Relaxed structures: Hf2TaSi2

Films of Hf2TaSi2 with (100) faces were cut to different thicknesses. Each has the bulk's composition, and bare surfaces. Indices refer to the conventional cell of the ordered crystal (P4/mbm). The in-plane lattice was held at the bulk's, and all atoms relaxed.

Hf2TaSi2 (P4/mbm), relaxed in r2SCAN+rVV10:
{"group": "P4/mbm", "cell": {"a": 6.789, "c": 3.681}, "sites": [["Hf", "4g", 0.1748, 0.6748, 0], ["Si", "4h", 0.1255, 0.3745, 0.5], ["Ta", "2b", 0, 0, 0.5]]}

The (100) surface of Hf2TaSi2 (P4/mbm), 6.8 Å film, relaxed in r2SCAN:
10
Lattice="6.802 0 0 0 3.6942 0 0 0 18.7555" pbc="T T F"
Hf 4.636 0 6.626
Si 2.537 1.847 6.774
Ta 6.799 1.847 7.672
Si 4.227 1.847 8.543
Hf 2.208 0 8.872
Hf 5.609 0 9.883
Si 0.826 1.847 10.212
Ta 3.398 1.847 11.084
Si 5.938 1.847 11.981
Hf 1.235 0 12.129

The (100) surface of Hf2TaSi2 (P4/mbm), 6.8 Å film, relaxed in PBEsol:
10
Lattice="6.776 0 0 0 3.6591 0 0 0 18.7555" pbc="T T F"
Hf 4.638 0 6.633
Si 2.523 1.83 6.772
Ta 6.766 1.83 7.694
Si 4.207 1.83 8.542
Hf 2.195 0 8.872
Hf 5.583 0 9.884
Si 0.819 1.83 10.214
Ta 3.378 1.83 11.061
Si 5.911 1.83 11.984
Hf 1.25 0 12.123

The (100) surface of Hf2TaSi2 (P4/mbm), 6.8 Å film, relaxed in r2SCAN+rVV10:
10
Lattice="6.7892 0 0 0 3.6813 0 0 0 18.7555" pbc="T T F"
Hf 4.632 0 6.625
Si 2.53 1.841 6.771
Ta 6.786 1.841 7.677
Si 4.217 1.841 8.541
Hf 2.201 0 8.872
Hf 5.596 0 9.884
Si 0.823 1.841 10.215
Ta 3.392 1.841 11.079
Si 5.924 1.841 11.984
Hf 1.238 0 12.131

The (100) surface of Hf2TaSi2 (P4/mbm), 10.2 Å film, relaxed in r2SCAN:
15
Lattice="6.802 0 0 0 3.6942 0 0 0 22.1434" pbc="T T F"
Hf 4.687 0 6.615
Si 2.571 1.847 6.752
Ta 0.032 1.847 7.669
Si 4.262 1.847 8.508
Hf 2.224 0 8.852
Hf 5.612 0 9.879
Si 0.85 1.847 10.203
Ta 3.401 1.847 11.072
Si 5.952 1.847 11.94
Hf 1.19 0 12.264
Hf 4.578 0 13.292
Si 2.54 1.847 13.636
Ta 6.77 1.847 14.475
Si 4.231 1.847 15.392
Hf 2.115 0 15.529

The (100) surface of Hf2TaSi2 (P4/mbm), 10.2 Å film, relaxed in PBEsol:
15
Lattice="6.776 0 0 0 3.6591 0 0 0 22.1434" pbc="T T F"
Hf 4.695 0 6.628
Si 2.562 1.83 6.754
Ta 0.032 1.83 7.693
Si 4.244 1.83 8.517
Hf 2.214 0 8.855
Hf 5.59 0 9.884
Si 0.85 1.83 10.207
Ta 3.388 1.83 11.072
Si 5.926 1.83 11.937
Hf 1.186 0 12.26
Hf 4.562 0 13.288
Si 2.532 1.83 13.627
Ta 6.744 1.83 14.45
Si 4.214 1.83 15.389
Hf 2.081 0 15.515

The (100) surface of Hf2TaSi2 (P4/mbm), 10.2 Å film, relaxed in r2SCAN+rVV10:
15
Lattice="6.7892 0 0 0 3.6813 0 0 0 22.1434" pbc="T T F"
Hf 4.683 0 6.616
Si 2.564 1.841 6.752
Ta 0.032 1.841 7.676
Si 4.252 1.841 8.51
Hf 2.22 0 8.854
Hf 5.6 0 9.881
Si 0.849 1.841 10.205
Ta 3.395 1.841 11.072
Si 5.941 1.841 11.938
Hf 1.189 0 12.263
Hf 4.57 0 13.289
Si 2.537 1.841 13.634
Ta 6.757 1.841 14.468
Si 4.225 1.841 15.391
Hf 2.106 0 15.527

The (100) surface of Hf2TaSi2 (P4/mbm), 13.6 Å film, relaxed in r2SCAN:
20
Lattice="6.802 0 0 0 3.6942 0 0 0 25.5314" pbc="T T F"
Hf 4.671 0 6.609
Si 2.554 1.847 6.735
Ta 0.019 1.847 7.672
Si 4.239 1.847 8.495
Hf 2.207 0 8.841
Hf 5.592 0 9.865
Si 0.838 1.847 10.198
Ta 3.391 1.847 11.066
Si 5.931 1.847 11.917
Hf 1.168 0 12.253
Hf 4.569 0 13.279
Si 2.53 1.847 13.614
Ta 6.792 1.847 14.466
Si 4.239 1.847 15.333
Hf 2.191 0 15.666
Hf 5.608 0 16.691
Si 0.838 1.847 17.036
Ta 3.42 1.847 17.859
Si 5.955 1.847 18.796
Hf 1.27 0 18.923

The (100) surface of Hf2TaSi2 (P4/mbm), 13.6 Å film, relaxed in PBEsol:
20
Lattice="6.776 0 0 0 3.6591 0 0 0 25.5314" pbc="T T F"
Hf 4.676 0 6.626
Si 2.54 1.83 6.745
Ta 0.016 1.83 7.701
Si 4.22 1.83 8.509
Hf 2.195 0 8.852
Hf 5.568 0 9.877
Si 0.834 1.83 10.208
Ta 3.376 1.83 11.069
Si 5.905 1.83 11.924
Hf 1.163 0 12.252
Hf 4.551 0 13.28
Si 2.517 1.83 13.607
Ta 6.764 1.83 14.463
Si 4.222 1.83 15.324
Hf 2.18 0 15.654
Hf 5.583 0 16.679
Si 0.832 1.83 17.023
Ta 3.404 1.83 17.83
Si 5.928 1.83 18.787
Hf 1.288 0 18.906

The (100) surface of Hf2TaSi2 (P4/mbm), 13.6 Å film, relaxed in r2SCAN+rVV10:
20
Lattice="6.7892 0 0 0 3.6813 0 0 0 25.5314" pbc="T T F"
Hf 4.667 0 6.612
Si 2.546 1.841 6.74
Ta 0.018 1.841 7.681
Si 4.23 1.841 8.5
Hf 2.203 0 8.848
Hf 5.58 0 9.872
Si 0.836 1.841 10.203
Ta 3.384 1.841 11.067
Si 5.92 1.841 11.919
Hf 1.166 0 12.253
Hf 4.561 0 13.278
Si 2.525 1.841 13.612
Ta 6.779 1.841 14.464
Si 4.231 1.841 15.328
Hf 2.186 0 15.66
Hf 5.598 0 16.683
Si 0.836 1.841 17.031
Ta 3.413 1.841 17.851
Si 5.94 1.841 18.792
Hf 1.273 0 18.919

The (100) surface of Hf2TaSi2 (P4/mbm), 16.9 Å film, relaxed in r2SCAN:
25
Lattice="6.802 0 0 0 3.6942 0 0 0 28.9194" pbc="T T F"
Hf 4.689 0 6.601
Si 2.571 1.847 6.73
Ta 0.038 1.847 7.663
Si 4.259 1.847 8.491
Hf 2.228 0 8.837
Hf 5.611 0 9.862
Si 0.856 1.847 10.19
Ta 3.409 1.847 11.059
Si 5.953 1.847 11.91
Hf 1.187 0 12.246
Hf 4.59 0 13.27
Si 2.545 1.847 13.607
Ta 0 1.847 14.46
Si 4.257 1.847 15.313
Hf 2.212 0 15.649
Hf 5.615 0 16.673
Si 0.849 1.847 17.01
Ta 3.393 1.847 17.86
Si 5.946 1.847 18.73
Hf 1.191 0 19.058
Hf 4.574 0 20.082
Si 2.543 1.847 20.429
Ta 6.764 1.847 21.257
Si 4.231 1.847 22.189
Hf 2.113 0 22.318

The (100) surface of Hf2TaSi2 (P4/mbm), 16.9 Å film, relaxed in PBEsol:
25
Lattice="6.776 0 0 0 3.6591 0 0 0 28.9194" pbc="T T F"
Hf 4.694 0 6.625
Si 2.56 1.83 6.746
Ta 0.036 1.83 7.699
Si 4.24 1.83 8.511
Hf 2.217 0 8.854
Hf 5.589 0 9.877
Si 0.855 1.83 10.206
Ta 3.395 1.83 11.069
Si 5.928 1.83 11.921
Hf 1.184 0 12.252
Hf 4.574 0 13.277
Si 2.535 1.83 13.607
Ta 0 1.83 14.46
Si 4.241 1.83 15.313
Hf 2.202 0 15.642
Hf 5.592 0 16.667
Si 0.848 1.83 16.999
Ta 3.381 1.83 17.85
Si 5.921 1.83 18.714
Hf 1.187 0 19.043
Hf 4.559 0 20.066
Si 2.536 1.83 20.409
Ta 6.74 1.83 21.22
Si 4.216 1.83 22.173
Hf 2.082 0 22.294

The (100) surface of Hf2TaSi2 (P4/mbm), 16.9 Å film, relaxed in r2SCAN+rVV10:
25
Lattice="6.7892 0 0 0 3.6813 0 0 0 28.9194" pbc="T T F"
Hf 4.685 0 6.608
Si 2.563 1.841 6.737
Ta 0.037 1.841 7.675
Si 4.249 1.841 8.499
Hf 2.223 0 8.847
Hf 5.599 0 9.87
Si 0.854 1.841 10.198
Ta 3.402 1.841 11.064
Si 5.942 1.841 11.914
Hf 1.185 0 12.25
Hf 4.582 0 13.273
Si 2.541 1.841 13.608
Ta 0 1.841 14.46
Si 4.248 1.841 15.312
Hf 2.207 0 15.646
Hf 5.604 0 16.669
Si 0.848 1.841 17.005
Ta 3.387 1.841 17.855
Si 5.935 1.841 18.722
Hf 1.19 0 19.049
Hf 4.566 0 20.072
Si 2.54 1.841 20.421
Ta 6.752 1.841 21.244
Si 4.226 1.841 22.182
Hf 2.105 0 22.311
